Relaxed structures from a DFT study of these cases:
- an O vacancy with added Cl near the interface of amorphous Al2O3 on bixbyite In2O3(001)
- an O vacancy near the interface of amorphous Al2O3 on bixbyite In2O3(001)

They can include metastable forms and reference structures, such as a clean host or a free molecule. Learned potentials proposed many of the starting structures, and made any amorphous part.

A periodic cell (Al44ClIn48O137, net moment 1 μB), relaxed in r2SCAN:
230
Lattice="10.1571 0 0 0 10.1571 0 0 0 26.5713" pbc="T T T"
O 6.506 4.064 0.092
O 1.96 4.523 0.26
O 3.882 9.483 0.324
In 2.677 7.781 0.95
In 7.876 2.71 1.11
In 0.087 4.97 1.082
In 7.606 7.766 1.143
In 0.213 9.843 1.062
In 5.29 0.579 1.241
In 2.708 2.797 1.233
In 5.35 5.446 1.253
O 9.313 1.254 2.072
O 1.205 6.45 2.124
O 6.309 9.105 2.122
O 4.21 4.036 2.214
O 4.009 6.799 2.322
O 1.724 9.177 2.395
O 3.664 1.342 2.53
O 8.743 4.143 2.467
O 6.8 6.344 2.512
O 9.08 8.669 2.455
O 6.508 1.75 2.605
O 1.37 3.645 2.669
In 7.827 0.128 3.315
In 2.664 5.25 3.309
In 0.483 7.764 3.643
In 9.983 2.673 3.673
In 5.523 7.76 3.664
In 4.922 2.678 3.755
In 2.671 0.152 3.981
In 7.795 5.223 4.051
O 4.005 8.722 4.747
O 1.355 1.697 4.817
O 6.452 3.673 4.814
O 9.112 6.805 4.787
O 6.798 9.188 4.841
O 8.752 1.263 4.856
O 3.661 4.134 4.894
O 1.733 6.352 4.868
O 9.214 4.024 5.244
O 6.324 6.433 5.223
O 1.256 9.104 5.196
O 4.108 1.329 5.263
In 0.163 0.485 6.212
In 2.692 2.693 6.211
In 7.787 2.686 6.217
In 5.228 4.89 6.227
In 0.166 5.574 6.206
In 2.678 7.769 6.204
In 7.764 7.771 6.194
In 5.236 9.957 6.196
O 6.349 1.346 7.169
O 1.269 4.031 7.196
O 4.105 6.426 7.18
O 9.197 9.105 7.174
O 6.804 4.109 7.544
O 8.741 6.348 7.541
O 3.655 9.192 7.54
O 1.73 1.264 7.575
O 9.123 1.714 7.634
O 1.349 6.803 7.639
O 6.425 8.735 7.613
O 4.03 3.643 7.664
In 7.77 0.144 8.386
In 2.684 5.219 8.407
In 0.514 2.679 8.749
In 5.577 2.672 8.749
In 4.879 7.774 8.726
In 9.959 7.765 8.743
In 2.691 0.144 9.095
In 7.78 5.23 9.066
O 6.425 6.808 9.835
O 6.806 1.24 9.932
O 4.031 1.703 9.935
O 9.13 3.649 9.859
O 3.64 6.351 9.935
O 1.333 8.739 9.886
O 8.731 9.193 9.949
O 1.733 4.102 9.986
O 6.384 4.029 10.28
O 9.202 6.418 10.331
O 4.109 9.116 10.328
O 1.262 1.337 10.361
In 7.808 2.684 11.241
In 5.236 5.547 11.208
In 5.222 0.496 11.306
In 2.691 2.647 11.332
In 0.15 4.854 11.278
In 2.675 7.776 11.257
In 7.749 7.769 11.265
In 0.125 9.968 11.299
O 4.152 3.994 12.176
O 1.233 6.392 12.337
O 6.307 9.101 12.299
O 9.201 1.349 12.38
O 6.43 1.816 12.586
O 6.805 6.302 12.576
O 4.009 6.803 12.632
O 8.787 4.076 12.656
O 9.084 8.756 12.695
O 1.694 9.143 12.665
O 1.374 3.61 12.76
O 3.648 1.273 12.89
In 7.687 0.15 13.435
In 2.727 5.231 13.368
In 4.944 2.736 13.832
In 5.532 7.606 13.801
In 0.425 7.707 13.793
In 10.038 2.679 13.905
In 7.853 5.242 14.12
In 2.634 10.133 14.252
O 3.775 4.228 14.836
O 8.933 6.902 14.85
O 4.283 8.996 14.904
O 6.957 8.887 15.002
O 6.059 1.154 15.075
O 6.622 3.584 15.081
O 8.772 1.089 15.191
O 1.174 1.414 15.162
O 2.139 6.342 15.238
O 6.141 6.166 15.266
O 9.195 3.97 15.429
O 1.144 8.908 15.453
Al 7.393 2.096 15.748
Al 5.585 9.79 15.769
Al 8.066 7.949 15.99
Al 0.015 0.147 16.104
Al 6.008 4.769 16.284
Al 3.015 4.984 16.28
O 1.49 3.985 16.389
Cl 3.659 1.353 16.548
Al 10.065 4.786 16.743
Al 1.633 7.31 16.686
Al 1.676 2.264 16.802
O 9.152 9.037 16.91
O 4.59 4.209 17.159
O 0.04 6.518 17.192
O 7.466 4.851 17.405
O 7.126 7.55 17.411
O 7.284 2.067 17.512
O 5.75 9.799 17.496
O 0.542 1.109 17.572
O 2.787 6.151 17.658
O 1.421 8.513 18.044
O 9.711 3.948 18.362
Al 9.829 8.147 18.399
O 2.334 2.895 18.483
Al 4.104 3.219 18.544
Al 7.96 3.421 18.459
Al 7.601 6.262 18.469
Al 5.878 8.268 18.614
Al 6.487 0.812 18.679
O 4.139 8.027 18.959
Al 0.712 0.727 19.316
O 4.964 1.807 19.343
Al 2.593 8.743 19.347
Al 1.02 3.656 19.432
Al 3.324 6.234 19.412
O 6.194 6.593 19.419
O 8.904 6.945 19.496
O 9.689 9.556 19.623
O 6.881 3.941 19.721
O 4.226 4.564 19.679
O 6.749 9.435 19.656
O 2.425 0.299 19.753
O 7.686 1.492 19.973
O 0.269 2.218 20.21
O 1.823 4.939 20.295
O 2.109 7.366 20.32
Al 5.914 5.338 20.629
Al 8.189 9.861 20.68
Al 3.928 1.03 20.771
Al 6.479 2.589 20.911
O 4.286 6.291 21.216
Al 8.559 6.803 21.299
Al 3.684 4.251 21.444
O 3.089 2.493 21.51
Al 9.275 2.297 21.623
O 5.538 1.245 21.721
O 7.299 5.688 21.742
Al 1.647 6.206 21.669
O 5.436 3.958 21.799
O 7.882 8.392 21.812
O 3.725 9.524 21.759
O 9.136 0.562 22.024
O 10.041 6.144 22.039
O 7.754 2.973 22.089
Al 3.982 7.749 22.197
O 0.155 3.423 22.533
O 2.506 4.694 22.716
Al 1.834 2.875 22.835
O 1.47 0.988 22.92
O 2.395 7.382 22.873
Al 6.93 4.25 23.096
Al 2.916 0.018 23.193
Al 10.148 0.088 23.402
Al 9.946 4.979 23.436
Al 6.933 8.31 23.361
Al 5.725 1.204 23.474
O 5.209 7.77 23.489
O 0.099 8.584 23.944
O 6.897 10.043 23.978
O 4.097 0.947 24.101
O 6.162 2.751 24.151
O 8.417 4.677 24.177
O 6.114 5.419 24.156
O 7.944 7.378 24.433
O 1.677 3.151 24.607
O 0.858 5.885 24.571
Al 1.751 7.73 24.558
O 2.484 9.381 24.65
O 9.492 1.078 24.773
Al 4.827 6.378 24.894
Al 2.337 4.885 25.153
O 4.118 4.603 25.309
Al 7.471 5.796 25.283
Al 7.926 0.375 25.376
O 3.134 6.828 25.442
Al 9.439 7.784 25.394
Al 0.477 2.264 25.58
Al 5.278 3.287 25.577
Al 3.232 0.495 25.746
O 6.018 6.753 26.282
O 0.877 8.086 26.309
O 8.607 9.166 26.297
O 4.229 2.023 26.419
O 1.599 1.182 26.523
O 6.935 1.206 26.499
O 9.591 3.246 26.543
O 8.791 6.354 26.538

A periodic cell (Al44ClIn48O137, net moment 1 μB), relaxed in r2SCAN:
230
Lattice="10.1571 0 0 0 10.1571 0 0 0 26.5713" pbc="T T T"
O 6.503 4.067 0.095
O 1.958 4.524 0.258
O 3.881 9.489 0.323
In 2.678 7.786 0.95
In 7.874 2.714 1.112
In 0.087 4.974 1.081
In 7.605 7.771 1.143
In 0.212 9.847 1.063
In 5.288 0.584 1.242
In 2.707 2.801 1.233
In 5.349 5.45 1.255
O 9.312 1.258 2.075
O 1.205 6.455 2.124
O 6.308 9.11 2.123
O 4.209 4.041 2.215
O 4.009 6.804 2.324
O 1.724 9.181 2.396
O 3.663 1.347 2.531
O 8.742 4.148 2.468
O 6.799 6.349 2.513
O 9.079 8.673 2.455
O 6.507 1.755 2.608
O 1.37 3.65 2.67
In 7.827 0.134 3.317
In 2.663 5.255 3.31
In 0.483 7.769 3.644
In 9.983 2.679 3.674
In 5.523 7.766 3.665
In 4.921 2.684 3.757
In 2.67 0.158 3.982
In 7.795 5.229 4.052
O 4.005 8.728 4.748
O 1.356 1.704 4.819
O 6.451 3.68 4.816
O 9.112 6.811 4.79
O 6.798 9.194 4.842
O 8.753 1.269 4.859
O 3.66 4.141 4.896
O 1.732 6.358 4.87
O 9.215 4.031 5.245
O 6.324 6.44 5.226
O 1.256 9.11 5.197
O 4.106 1.335 5.264
In 0.164 0.492 6.215
In 2.692 2.699 6.214
In 7.788 2.694 6.218
In 5.228 4.897 6.229
In 0.166 5.579 6.208
In 2.677 7.776 6.205
In 7.765 7.777 6.196
In 5.236 9.965 6.196
O 6.35 1.355 7.166
O 1.267 4.036 7.202
O 4.104 6.434 7.183
O 9.198 9.112 7.176
O 6.807 4.118 7.548
O 8.742 6.354 7.545
O 3.654 9.199 7.541
O 1.73 1.27 7.579
O 9.125 1.725 7.639
O 1.348 6.809 7.641
O 6.425 8.744 7.613
O 4.031 3.651 7.665
In 7.771 0.152 8.383
In 2.683 5.225 8.41
In 5.581 2.68 8.749
In 4.878 7.784 8.726
In 9.959 7.769 8.747
In 0.517 2.683 8.759
In 2.693 0.152 9.098
In 7.78 5.24 9.072
O 6.423 6.818 9.833
O 6.809 1.249 9.926
O 4.034 1.712 9.931
O 9.134 3.656 9.878
O 3.636 6.36 9.936
O 1.333 8.743 9.887
O 8.732 9.2 9.948
O 1.735 4.107 9.993
O 6.388 4.04 10.285
O 9.198 6.422 10.343
O 4.11 9.124 10.33
O 1.268 1.34 10.369
In 7.809 2.688 11.243
In 5.225 5.556 11.204
In 5.226 0.508 11.306
In 2.703 2.653 11.338
In 0.152 4.856 11.292
In 2.675 7.783 11.259
In 7.743 7.788 11.263
In 0.125 9.967 11.301
O 4.157 4.006 12.187
O 1.238 6.389 12.34
O 6.314 9.121 12.302
O 9.199 1.35 12.366
O 6.425 1.833 12.571
O 6.778 6.325 12.561
O 4.003 6.82 12.643
O 8.805 4.072 12.71
O 9.082 8.752 12.703
O 1.691 9.142 12.666
O 1.372 3.606 12.764
O 3.659 1.279 12.886
In 2.735 5.231 13.373
In 7.686 0.171 13.459
In 5.521 7.646 13.805
In 0.413 7.695 13.791
In 10.072 2.627 13.903
In 4.957 2.727 13.859
In 7.775 5.246 14.079
In 2.647 10.126 14.244
O 3.731 4.191 14.844
O 8.926 6.825 14.85
O 4.337 9.085 14.891
O 6.981 8.877 15.002
O 6.211 1.214 15.08
O 6.589 3.65 15.056
O 8.838 1.027 15.169
O 1.226 1.386 15.157
O 2.143 6.331 15.239
O 6.122 6.209 15.278
O 1.143 8.875 15.448
O 9.071 3.673 15.572
Al 7.585 2.246 15.731
Al 5.659 9.863 15.759
Al 8.064 7.907 15.987
Al 0.031 0.108 16.098
Al 6.003 4.807 16.299
Al 2.978 4.966 16.28
O 1.423 3.97 16.355
Cl 3.718 1.423 16.527
Al 1.586 7.257 16.694
Al 1.684 2.255 16.785
Al 9.975 4.705 16.767
O 9.158 9 16.904
O 4.585 4.246 17.163
O 10.152 6.451 17.172
O 7.48 4.851 17.413
O 7.128 7.543 17.422
O 7.307 2.083 17.493
O 5.762 9.811 17.489
O 0.568 1.084 17.561
O 2.736 6.114 17.672
O 1.396 8.47 18.046
O 9.694 3.928 18.412
Al 9.805 8.151 18.412
O 2.333 2.912 18.458
Al 4.109 3.227 18.532
Al 7.95 3.396 18.502
Al 7.603 6.258 18.487
Al 5.88 8.278 18.608
Al 6.501 0.833 18.652
O 4.135 8.012 18.931
Al 0.721 0.723 19.31
O 4.971 1.819 19.339
Al 2.592 8.727 19.327
Al 1.027 3.651 19.44
Al 3.304 6.216 19.411
O 6.203 6.613 19.439
O 8.907 6.947 19.508
O 6.752 9.462 19.649
O 9.683 9.565 19.622
O 2.435 0.286 19.732
O 6.86 3.966 19.728
O 4.22 4.564 19.682
O 7.697 1.535 19.949
O 0.293 2.204 20.22
O 1.824 4.939 20.302
O 2.115 7.367 20.326
Al 5.906 5.354 20.642
Al 8.186 9.867 20.679
Al 3.934 1.027 20.763
Al 6.469 2.603 20.91
O 4.284 6.291 21.221
Al 8.557 6.808 21.31
Al 3.681 4.248 21.446
O 3.088 2.488 21.505
Al 9.273 2.302 21.616
O 5.545 1.247 21.716
Al 1.647 6.208 21.675
O 5.431 3.963 21.807
O 7.296 5.695 21.755
O 7.877 8.398 21.811
O 3.727 9.529 21.758
O 9.124 0.569 22.022
O 10.041 6.148 22.044
O 7.753 2.981 22.084
Al 3.979 7.752 22.196
O 0.152 3.426 22.527
O 2.504 4.691 22.719
Al 1.83 2.873 22.832
O 1.464 0.989 22.916
O 2.394 7.384 22.877
Al 6.93 4.254 23.099
Al 2.914 0.024 23.19
Al 10.141 0.092 23.399
Al 9.946 4.98 23.438
Al 6.928 8.314 23.362
Al 5.724 1.208 23.471
O 5.206 7.772 23.489
O 0.097 8.589 23.943
O 6.893 10.046 23.979
O 4.094 0.956 24.096
O 6.164 2.752 24.152
O 8.417 4.679 24.181
O 6.113 5.42 24.162
O 7.942 7.382 24.433
O 1.671 3.151 24.604
O 0.858 5.887 24.572
Al 1.751 7.735 24.56
O 2.484 9.387 24.648
O 9.487 1.082 24.771
Al 4.825 6.381 24.895
Al 2.334 4.883 25.15
O 4.114 4.606 25.307
Al 7.471 5.8 25.284
Al 7.922 0.379 25.376
O 3.134 6.834 25.446
Al 9.438 7.79 25.393
Al 0.473 2.267 25.581
Al 5.277 3.292 25.575
Al 3.231 0.5 25.744
O 6.017 6.758 26.284
O 0.876 8.091 26.308
O 8.605 9.171 26.297
O 4.227 2.027 26.418
O 1.597 1.185 26.523
O 6.934 1.21 26.502
O 9.589 3.249 26.544
O 8.79 6.359 26.539

A periodic cell (Al44ClIn48O137, charge +1), relaxed in r2SCAN:
230
Lattice="10.1571 0 0 0 10.1571 0 0 0 26.5713" pbc="T T T"
O 6.499 4.064 0.112
O 1.961 4.539 0.267
O 3.878 9.499 0.332
In 2.68 7.794 0.947
In 7.874 2.72 1.113
In 0.084 4.985 1.074
In 7.6 7.779 1.14
In 0.213 9.854 1.061
In 5.288 0.592 1.241
In 2.706 2.808 1.229
In 5.343 5.455 1.25
O 9.313 1.262 2.086
O 1.202 6.459 2.131
O 6.306 9.117 2.131
O 4.205 4.05 2.224
O 4.006 6.811 2.331
O 1.721 9.187 2.405
O 3.662 1.355 2.538
O 8.745 4.153 2.476
O 6.794 6.355 2.519
O 9.076 8.678 2.463
O 6.506 1.759 2.618
O 1.374 3.65 2.678
In 7.826 0.139 3.315
In 2.659 5.26 3.305
In 0.482 7.776 3.641
In 9.982 2.684 3.672
In 5.522 7.771 3.661
In 4.918 2.69 3.755
In 2.669 0.164 3.981
In 7.793 5.234 4.05
O 1.352 1.708 4.828
O 6.448 3.685 4.821
O 9.112 6.816 4.796
O 4.008 8.732 4.755
O 6.799 9.198 4.848
O 8.751 1.273 4.864
O 3.657 4.146 4.903
O 1.732 6.362 4.874
O 6.323 6.445 5.233
O 1.257 9.114 5.205
O 4.104 1.339 5.272
O 9.211 4.036 5.252
In 0.162 0.498 6.213
In 2.691 2.704 6.213
In 7.787 2.697 6.216
In 5.227 4.9 6.227
In 0.165 5.585 6.205
In 2.677 7.779 6.204
In 7.762 7.782 6.195
In 5.235 9.967 6.194
O 6.35 1.357 7.167
O 1.266 4.042 7.203
O 4.103 6.436 7.186
O 9.196 9.117 7.177
O 8.74 6.36 7.549
O 3.652 9.201 7.545
O 1.729 1.275 7.584
O 9.125 1.728 7.642
O 6.806 4.12 7.55
O 1.345 6.813 7.643
O 6.422 8.747 7.617
O 4.031 3.655 7.669
In 7.769 0.155 8.383
In 2.681 5.229 8.408
In 5.581 2.683 8.749
In 4.875 7.787 8.727
In 9.955 7.773 8.746
In 0.516 2.687 8.758
In 2.691 0.154 9.1
In 7.777 5.243 9.072
O 6.42 6.822 9.833
O 6.807 1.254 9.921
O 4.032 1.714 9.928
O 9.132 3.658 9.875
O 3.633 6.366 9.934
O 1.332 8.744 9.885
O 8.732 9.2 9.945
O 1.732 4.109 9.988
O 6.386 4.046 10.281
O 9.196 6.422 10.339
O 4.108 9.129 10.33
O 1.266 1.34 10.369
In 7.805 2.692 11.244
In 5.223 5.56 11.207
In 5.223 0.513 11.309
In 2.701 2.655 11.337
In 0.148 4.856 11.291
In 2.675 7.787 11.263
In 7.744 7.788 11.266
In 0.125 9.967 11.305
O 4.15 4.01 12.178
O 1.236 6.393 12.33
O 6.317 9.124 12.293
O 9.192 1.351 12.357
O 6.416 1.839 12.561
O 6.78 6.323 12.557
O 4.005 6.82 12.638
O 1.362 3.608 12.749
O 8.799 4.076 12.697
O 9.087 8.753 12.695
O 1.695 9.145 12.661
O 3.652 1.279 12.875
In 2.728 5.234 13.371
In 7.682 0.171 13.463
In 5.525 7.64 13.808
In 0.419 7.695 13.796
In 10.067 2.631 13.902
In 4.947 2.724 13.865
In 7.777 5.24 14.085
In 2.644 10.129 14.251
O 3.705 4.176 14.833
O 8.925 6.83 14.832
O 4.34 9.084 14.872
O 6.576 3.649 15.045
O 6.982 8.871 14.997
O 6.21 1.206 15.058
O 1.219 1.395 15.143
O 8.835 1.036 15.157
O 2.135 6.337 15.228
O 6.127 6.2 15.274
O 1.141 8.887 15.436
O 9.059 3.688 15.544
Al 7.575 2.25 15.72
Al 5.658 9.86 15.754
Al 8.066 7.901 15.989
Al 0.027 0.113 16.096
O 1.407 3.974 16.346
Al 6.017 4.804 16.31
Al 2.969 4.96 16.276
Cl 3.712 1.415 16.496
Al 1.582 7.247 16.699
Al 1.682 2.262 16.781
Al 9.953 4.701 16.773
O 9.156 9.003 16.897
O 4.582 4.246 17.149
O 10.142 6.451 17.162
O 7.495 4.839 17.413
O 7.133 7.534 17.424
O 7.287 2.091 17.471
O 5.764 9.811 17.483
O 0.568 1.088 17.554
O 2.733 6.111 17.665
O 1.393 8.47 18.038
O 2.338 2.92 18.446
O 9.694 3.915 18.412
Al 9.802 8.153 18.41
Al 4.111 3.243 18.534
Al 7.952 3.354 18.539
Al 7.602 6.243 18.497
Al 6.493 0.849 18.638
Al 5.89 8.287 18.612
O 4.139 8.016 18.922
Al 0.725 0.73 19.308
O 4.966 1.83 19.326
Al 2.594 8.732 19.317
Al 1.033 3.655 19.439
Al 3.312 6.228 19.406
O 6.212 6.636 19.453
O 8.912 6.948 19.508
O 6.76 9.493 19.646
O 9.684 9.572 19.616
O 2.439 0.29 19.725
O 6.859 4.004 19.729
O 4.221 4.579 19.678
O 7.705 1.601 19.9
O 0.304 2.209 20.224
O 1.829 4.938 20.309
O 2.118 7.372 20.319
Al 5.907 5.378 20.655
Al 8.196 9.867 20.677
Al 3.939 1.037 20.759
Al 6.471 2.631 20.907
O 4.285 6.304 21.223
Al 8.562 6.813 21.311
Al 3.68 4.259 21.445
O 3.093 2.496 21.506
Al 9.284 2.318 21.62
O 5.559 1.262 21.705
Al 1.651 6.218 21.672
O 5.431 3.978 21.81
O 7.297 5.711 21.771
O 7.882 8.407 21.809
O 3.734 9.542 21.759
O 9.118 0.584 22.015
O 10.046 6.158 22.047
O 7.76 2.997 22.079
Al 3.982 7.764 22.199
O 0.16 3.437 22.536
O 2.511 4.7 22.729
Al 1.838 2.884 22.838
O 1.462 0.999 22.919
O 2.396 7.395 22.875
Al 6.936 4.265 23.103
Al 2.915 0.037 23.188
Al 10.137 0.102 23.395
Al 9.953 4.993 23.441
Al 6.932 8.322 23.36
Al 5.727 1.219 23.463
O 5.21 7.777 23.493
O 0.1 8.602 23.948
O 6.894 10.055 23.978
O 4.097 0.97 24.094
O 6.171 2.759 24.155
O 8.425 4.689 24.187
O 6.117 5.423 24.175
O 7.946 7.395 24.438
O 1.676 3.16 24.614
O 0.861 5.901 24.581
Al 1.756 7.746 24.557
O 2.49 9.396 24.648
O 9.485 1.09 24.772
Al 4.83 6.395 24.898
Al 2.338 4.893 25.154
O 4.119 4.619 25.327
Al 7.48 5.814 25.282
Al 7.92 0.386 25.376
Al 9.443 7.802 25.396
O 3.138 6.849 25.452
Al 0.472 2.272 25.58
Al 5.281 3.299 25.576
Al 3.234 0.508 25.742
O 6.023 6.769 26.293
O 0.879 8.106 26.317
O 8.607 9.18 26.305
O 4.228 2.034 26.423
O 1.595 1.192 26.53
O 6.938 1.21 26.512
O 8.794 6.369 26.545
O 9.592 3.252 26.554

A periodic cell (Al44ClIn48O137, charge +1), relaxed in HSE06:
230
Lattice="10.1571 0 0 0 10.1571 0 0 0 26.5713" pbc="T T T"
O 6.449 4.015 0.168
O 1.946 4.506 0.27
O 3.869 9.505 0.353
In 2.681 7.796 0.957
In 7.867 2.705 1.125
In 0.083 4.966 1.087
In 0.211 9.853 1.081
In 5.289 0.584 1.249
In 2.711 2.8 1.247
In 7.611 7.773 1.153
In 5.353 5.448 1.272
O 9.31 1.254 2.104
O 1.196 6.442 2.142
O 6.311 9.106 2.136
O 4.194 4.055 2.244
O 4.006 6.805 2.334
O 1.715 9.179 2.418
O 8.743 4.143 2.485
O 6.797 6.354 2.529
O 9.076 8.677 2.478
O 3.664 1.351 2.554
O 6.498 1.74 2.631
O 1.375 3.638 2.691
In 7.824 0.135 3.326
In 2.654 5.251 3.314
In 0.482 7.766 3.648
In 9.983 2.677 3.682
In 5.524 7.769 3.667
In 4.916 2.687 3.763
In 2.67 0.158 3.991
In 7.795 5.228 4.058
O 1.353 1.7 4.84
O 6.447 3.683 4.827
O 9.114 6.807 4.805
O 4.012 8.729 4.762
O 8.754 1.272 4.871
O 3.66 4.138 4.915
O 1.732 6.358 4.879
O 6.797 9.192 4.854
O 6.326 6.44 5.236
O 1.26 9.109 5.21
O 4.104 1.334 5.279
O 9.21 4.034 5.258
In 0.163 0.494 6.218
In 2.692 2.7 6.22
In 7.787 2.694 6.22
In 5.226 4.897 6.23
In 0.166 5.581 6.211
In 2.678 7.774 6.207
In 7.762 7.778 6.198
In 5.236 9.965 6.198
O 6.353 1.354 7.17
O 1.271 4.04 7.209
O 4.101 6.431 7.19
O 9.193 9.116 7.178
O 3.654 9.195 7.548
O 1.727 1.275 7.591
O 9.128 1.724 7.643
O 6.806 4.117 7.553
O 8.742 6.36 7.554
O 1.343 6.807 7.641
O 6.421 8.748 7.616
O 4.033 3.655 7.674
In 7.77 0.155 8.381
In 2.682 5.227 8.41
In 5.583 2.683 8.749
In 4.874 7.786 8.725
In 9.956 7.771 8.745
In 0.515 2.687 8.76
In 2.692 0.153 9.101
In 7.777 5.242 9.073
O 6.416 6.82 9.83
O 6.808 1.26 9.916
O 4.034 1.711 9.931
O 9.132 3.658 9.881
O 3.633 6.369 9.932
O 1.332 8.744 9.884
O 8.735 9.198 9.937
O 1.725 4.11 9.987
O 6.386 4.05 10.278
O 9.194 6.42 10.337
O 4.106 9.131 10.326
O 1.27 1.341 10.367
In 7.801 2.696 11.243
In 5.22 5.561 11.203
In 5.226 0.514 11.302
In 2.701 2.66 11.335
In 0.148 4.858 11.294
In 2.677 7.789 11.26
In 7.742 7.79 11.256
In 0.123 9.971 11.294
O 4.143 4.017 12.172
O 1.238 6.391 12.342
O 6.325 9.132 12.284
O 9.189 1.353 12.354
O 6.773 6.332 12.547
O 6.414 1.837 12.553
O 4.004 6.822 12.635
O 1.694 9.147 12.648
O 1.36 3.609 12.748
O 8.798 4.079 12.697
O 9.086 8.761 12.673
O 3.654 1.286 12.872
In 2.732 5.236 13.377
In 7.683 0.172 13.456
In 5.525 7.644 13.8
In 0.405 7.71 13.777
In 10.069 2.625 13.895
In 4.951 2.72 13.855
In 7.769 5.246 14.07
In 2.645 10.124 14.236
O 3.727 4.179 14.825
O 8.916 6.836 14.802
O 4.349 9.099 14.85
O 6.587 3.644 15.038
O 6.981 8.869 14.987
O 8.839 1.025 15.148
O 6.22 1.208 15.057
O 1.224 1.383 15.132
O 2.154 6.316 15.241
O 6.129 6.192 15.255
O 1.137 8.88 15.408
O 9.067 3.665 15.543
Al 7.586 2.244 15.724
Al 5.662 9.863 15.749
Al 8.068 7.895 15.975
Al 0.035 0.1 16.081
O 1.418 3.949 16.336
Al 6.008 4.797 16.292
Al 2.977 4.941 16.277
Cl 3.721 1.42 16.486
Al 1.572 7.202 16.708
Al 1.688 2.241 16.775
Al 9.969 4.674 16.759
O 9.162 8.99 16.882
O 4.583 4.234 17.148
O 10.128 6.419 17.13
O 7.479 4.839 17.407
O 7.131 7.532 17.407
O 0.583 1.064 17.544
O 7.305 2.078 17.483
O 5.762 9.807 17.477
O 2.723 6.08 17.675
O 1.386 8.435 18.035
O 2.337 2.902 18.442
O 9.693 3.907 18.399
Al 9.791 8.17 18.408
Al 4.11 3.225 18.531
Al 7.946 3.38 18.506
Al 7.61 6.251 18.478
Al 6.491 0.833 18.648
Al 5.883 8.273 18.602
O 4.136 7.996 18.91
Al 0.729 0.724 19.302
O 4.962 1.81 19.328
Al 2.594 8.711 19.31
Al 1.033 3.646 19.429
Al 3.299 6.202 19.413
O 6.215 6.613 19.434
O 8.912 6.952 19.495
O 6.757 9.465 19.635
O 9.681 9.577 19.606
O 2.435 0.268 19.722
O 6.866 3.968 19.729
O 4.226 4.559 19.677
O 7.691 1.544 19.942
O 0.296 2.204 20.211
O 1.829 4.94 20.282
O 2.131 7.365 20.33
Al 5.912 5.36 20.642
Al 8.189 9.873 20.671
Al 3.934 1.026 20.765
Al 6.474 2.612 20.916
O 4.286 6.288 21.215
Al 8.562 6.812 21.302
Al 3.687 4.244 21.439
O 3.088 2.486 21.504
Al 9.278 2.303 21.614
O 5.543 1.258 21.717
Al 1.659 6.202 21.672
O 5.438 3.97 21.809
O 7.302 5.7 21.756
O 7.88 8.404 21.805
O 3.729 9.535 21.768
O 9.134 0.57 22.016
O 10.051 6.154 22.037
O 7.757 2.981 22.091
Al 3.979 7.75 22.194
O 0.153 3.429 22.521
O 2.5 4.686 22.7
Al 1.829 2.879 22.83
O 1.47 0.995 22.933
O 2.404 7.377 22.883
Al 6.94 4.262 23.104
Al 2.923 0.032 23.2
Al 10.145 0.102 23.405
Al 9.965 4.988 23.431
Al 6.928 8.332 23.354
Al 5.723 1.224 23.473
O 5.214 7.765 23.484
O 0.113 8.603 23.962
O 6.891 10.059 23.983
O 4.098 0.964 24.11
O 6.165 2.76 24.169
O 8.433 4.71 24.178
O 6.127 5.421 24.183
O 7.95 7.427 24.441
O 1.654 3.164 24.605
O 0.876 5.893 24.575
Al 1.766 7.736 24.564
O 2.5 9.388 24.657
O 9.484 1.086 24.779
Al 4.83 6.378 24.907
Al 2.328 4.88 25.166
O 4.108 4.611 25.305
Al 7.494 5.853 25.257
Al 7.921 0.38 25.383
Al 9.452 7.819 25.407
O 3.144 6.844 25.476
Al 0.468 2.274 25.589
Al 5.266 3.292 25.587
Al 3.228 0.504 25.754
O 6.03 6.744 26.301
O 0.886 8.108 26.331
O 8.616 9.184 26.323
O 4.215 2.026 26.436
O 1.587 1.192 26.541
O 6.94 1.191 26.529
O 8.796 6.378 26.543
O 9.58 3.242 26.568
